Relaxed structures: P-3m1 ZrSe2(0001) on Cmcm Ta3N5(001)

6 cells of ZrSe2(0001) on 4 of Ta3N5(001), with [11-20] along [100]; the film is strained by +3.8% and +2.1% in the plane and −1.6% along its normal. The learned potential PET-MAD placed the film on the substrate, for up to three pairs of terminations. DFT then relaxed up to 6 Å on each side of the interface, with the rest of the substrate held and the rest of the film rigid, and the same atoms of each slab alone.

The interface (100 N, 48 Se, 60 Ta and 24 Zr atoms), relaxed in r2SCAN+rVV10:
232
Lattice="3.874 0 0 0 20.4808 0 0 0 61.44" pbc="T T F"
N 1.934 2.02 6.608
N 3.871 7.14 6.608
N 1.934 12.26 6.608
N 3.871 17.38 6.608
Ta 3.871 1.461 6.873
Ta 1.934 6.581 6.873
Ta 3.871 11.702 6.873
Ta 1.934 16.822 6.873
N 1.935 4.817 7.33
N 3.872 9.937 7.33
N 1.935 15.057 7.33
N 3.872 20.177 7.33
Ta 1.936 3.241 8.433
Ta 3.873 8.361 8.433
Ta 1.936 13.481 8.433
Ta 3.873 18.601 8.433
N 3.873 2.507 8.543
N 1.936 7.627 8.543
N 3.873 12.748 8.543
N 1.936 17.868 8.543
N 1.939 4.658 9.941
N 0.002 9.778 9.941
N 1.939 14.898 9.941
N 0.002 20.018 9.941
N 1.937 1.987 10.344
N 3.873 7.107 10.344
N 1.937 12.227 10.344
N 3.873 17.347 10.344
Ta 0.002 1.381 10.542
Ta 1.94 6.501 10.542
Ta 0.002 11.621 10.542
Ta 1.94 16.741 10.542
Ta 1.937 3.752 11.755
Ta 0 8.872 11.755
Ta 1.937 13.992 11.755
Ta 0 19.112 11.755
N 0 3.158 11.895
N 1.937 8.278 11.895
N 0 13.398 11.895
N 1.937 18.518 11.895
N 0 0.482 12.362
N 1.937 5.602 12.362
N 0 10.722 12.362
N 1.937 15.842 12.362
Ta 0 2.016 13.706
N 1.937 2.694 13.706
Ta 1.937 7.136 13.706
N 0 7.814 13.706
Ta 0 12.257 13.706
N 1.937 12.934 13.706
Ta 1.937 17.377 13.706
N 0 18.054 13.706
N 0 0.482 15.05
N 1.937 5.602 15.05
N 0 10.722 15.05
N 1.937 15.842 15.05
N 0 3.158 15.518
N 1.937 8.278 15.518
N 0 13.398 15.518
N 1.937 18.518 15.518
Ta 1.937 3.752 15.658
Ta 0 8.872 15.658
Ta 1.937 13.992 15.658
Ta 0 19.112 15.658
Ta 0 1.369 16.891
Ta 1.937 6.489 16.891
Ta 0 11.609 16.891
Ta 1.937 16.729 16.891
N 1.937 1.963 17.031
N 0 7.083 17.031
N 1.937 12.203 17.031
N 0 17.323 17.031
N 1.937 4.639 17.498
N 0 9.759 17.498
N 1.937 14.879 17.498
N 0 19.999 17.498
N 0 2.426 18.842
Ta 1.937 3.104 18.842
N 1.937 7.547 18.842
Ta 0 8.224 18.842
N 0 12.667 18.842
Ta 1.937 13.344 18.842
N 1.937 17.787 18.842
Ta 0 18.464 18.842
N 1.937 4.639 20.186
N 0 9.759 20.186
N 1.937 14.879 20.186
N 0 19.999 20.186
N 1.937 1.963 20.654
N 0 7.083 20.654
N 1.937 12.203 20.654
N 0 17.323 20.654
Ta 0 1.369 20.794
Ta 1.937 6.489 20.794
Ta 0 11.609 20.794
Ta 1.937 16.729 20.794
Ta 1.937 3.752 22.027
Ta 0 8.872 22.027
Ta 1.937 13.992 22.027
Ta 0 19.112 22.027
N 0 3.158 22.167
N 1.937 8.278 22.167
N 0 13.398 22.167
N 1.937 18.518 22.167
N 0 0.482 22.634
N 1.937 5.602 22.634
N 0 10.722 22.634
N 1.937 15.842 22.634
Ta 0 2.016 23.978
N 1.937 2.694 23.978
Ta 1.937 7.136 23.978
N 0 7.814 23.978
Ta 0 12.257 23.978
N 1.937 12.934 23.978
Ta 1.937 17.377 23.978
N 0 18.054 23.978
N 0 0.482 25.322
N 1.937 5.602 25.322
N 0 10.722 25.322
N 1.937 15.842 25.322
N 0 3.158 25.79
N 1.937 8.278 25.79
N 0 13.398 25.79
N 1.937 18.518 25.79
Ta 1.937 3.752 25.93
Ta 0 8.872 25.93
Ta 1.937 13.992 25.93
Ta 0 19.112 25.93
Ta 0.013 1.391 27.139
Ta 1.916 6.501 27.137
Ta 3.861 11.631 27.139
Ta 1.958 16.741 27.137
N 1.951 1.978 27.345
N 3.846 7.093 27.326
N 1.923 12.219 27.345
N 0.028 17.334 27.326
N 3.845 9.774 27.738
N 0.029 20.015 27.738
N 1.948 4.65 27.752
N 1.926 14.89 27.752
N 1.867 7.59 29.12
N 2.007 17.831 29.121
N 0.028 2.479 29.157
Ta 1.958 3.226 29.238
Ta 3.803 8.325 29.191
N 3.846 12.719 29.157
Ta 1.916 13.466 29.238
Ta 0.071 18.566 29.191
N 1.864 4.773 30.422
N 3.831 9.892 30.356
N 2.009 15.014 30.422
N 0.043 20.132 30.356
Ta 0.047 1.407 30.847
Ta 1.843 6.559 30.833
Ta 3.827 11.648 30.847
Ta 2.031 16.799 30.833
N 3.767 7.123 30.944
N 0.107 17.364 30.945
N 1.991 1.986 31.007
N 1.883 12.226 31.007
Se 0.793 0.298 33.548
Se 3.083 10.538 33.549
Se 2.947 3.729 33.592
Se 1.194 7.08 33.629
Se 0.93 13.969 33.592
Se 2.683 17.32 33.628
Zr 0.977 2.587 35.098
Zr 1.166 9.417 35.098
Zr 2.9 12.827 35.098
Zr 2.711 19.657 35.097
Zr 3.083 5.933 35.164
Zr 0.794 16.173 35.163
Se 2.87 1.411 36.609
Se 3.106 8.267 36.594
Se 1.007 11.652 36.609
Se 0.771 18.507 36.592
Se 1.12 4.806 36.673
Se 2.757 15.047 36.672
Se 0.968 0.247 39.689
Se 2.905 3.661 39.689
Se 0.968 7.074 39.689
Se 2.905 10.488 39.689
Se 0.968 13.901 39.689
Se 2.905 17.315 39.689
Zr 0.969 2.521 41.209
Zr 2.906 5.935 41.209
Zr 0.969 9.348 41.209
Zr 2.906 12.762 41.209
Zr 0.969 16.175 41.209
Zr 2.906 19.589 41.209
Se 2.904 1.377 42.726
Se 0.967 4.79 42.726
Se 2.904 8.204 42.726
Se 0.967 11.617 42.726
Se 2.904 15.03 42.726
Se 0.967 18.444 42.726
Se 0.968 0.247 45.783
Se 2.905 3.661 45.783
Se 0.968 7.074 45.783
Se 2.905 10.488 45.783
Se 0.968 13.901 45.783
Se 2.905 17.315 45.783
Zr 0.969 2.521 47.302
Zr 2.906 5.935 47.302
Zr 0.969 9.348 47.302
Zr 2.906 12.762 47.302
Zr 0.969 16.175 47.302
Zr 2.906 19.589 47.302
Se 2.904 1.377 48.819
Se 0.967 4.79 48.819
Se 2.904 8.204 48.819
Se 0.967 11.617 48.819
Se 2.904 15.03 48.819
Se 0.967 18.444 48.819
Se 0.963 0.239 51.84
Se 2.9 3.653 51.84
Se 0.963 7.066 51.84
Se 2.9 10.48 51.84
Se 0.963 13.893 51.84
Se 2.9 17.307 51.84
Zr 0.96 2.503 53.349
Zr 2.897 5.917 53.349
Zr 0.96 9.33 53.349
Zr 2.897 12.744 53.349
Zr 0.96 16.157 53.349
Zr 2.897 19.571 53.349
Se 2.897 1.363 54.861
Se 0.96 4.776 54.861
Se 2.897 8.189 54.861
Se 0.96 11.603 54.861
Se 2.897 15.016 54.861
Se 0.96 18.43 54.861

The strained slab of P-3m1 ZrSe2(0001) alone (48 Se and 24 Zr atoms), relaxed in r2SCAN+rVV10:
72
Lattice="3.874 0 0 0 20.4808 0 0 0 34.56" pbc="T T F"
Se 0.974 0.277 6.678
Se 2.91 3.692 6.676
Se 0.975 7.102 6.679
Se 2.912 10.515 6.677
Se 0.975 13.93 6.678
Se 2.912 17.343 6.679
Zr 0.971 2.539 8.185
Zr 2.908 5.952 8.188
Zr 0.969 9.365 8.189
Zr 2.909 12.777 8.187
Zr 0.971 16.192 8.189
Zr 2.906 19.605 8.189
Se 2.91 1.403 9.693
Se 0.975 4.817 9.692
Se 2.911 8.229 9.695
Se 0.975 11.643 9.695
Se 2.912 15.056 9.695
Se 0.974 18.47 9.696
Se 0.975 0.256 12.712
Se 2.912 3.669 12.712
Se 0.975 7.082 12.712
Se 2.912 10.496 12.712
Se 0.975 13.909 12.712
Se 2.912 17.323 12.712
Zr 0.976 2.53 14.232
Zr 2.913 5.943 14.232
Zr 0.976 9.357 14.232
Zr 2.913 12.77 14.232
Zr 0.976 16.183 14.232
Zr 2.913 19.597 14.232
Se 2.911 1.385 15.748
Se 0.974 4.798 15.748
Se 2.911 8.212 15.748
Se 0.974 11.625 15.748
Se 2.911 15.039 15.748
Se 0.974 18.452 15.748
Se 0.975 0.256 18.805
Se 2.912 3.669 18.805
Se 0.975 7.082 18.805
Se 2.912 10.496 18.805
Se 0.975 13.909 18.805
Se 2.912 17.323 18.805
Zr 0.976 2.53 20.325
Zr 2.913 5.943 20.325
Zr 0.976 9.357 20.325
Zr 2.913 12.77 20.325
Zr 0.976 16.183 20.325
Zr 2.913 19.597 20.325
Se 2.911 1.385 21.842
Se 0.974 4.798 21.842
Se 2.911 8.212 21.842
Se 0.974 11.625 21.842
Se 2.911 15.039 21.842
Se 0.974 18.452 21.842
Se 0.97 0.248 24.862
Se 2.907 3.661 24.862
Se 0.97 7.074 24.862
Se 2.907 10.488 24.862
Se 0.97 13.901 24.862
Se 2.907 17.315 24.862
Zr 0.967 2.512 26.372
Zr 2.903 5.925 26.372
Zr 0.967 9.339 26.372
Zr 2.903 12.752 26.372
Zr 0.967 16.166 26.372
Zr 2.903 19.579 26.372
Se 2.904 1.371 27.883
Se 0.967 4.784 27.883
Se 2.904 8.198 27.883
Se 0.967 11.611 27.883
Se 2.904 15.024 27.883
Se 0.967 18.438 27.883
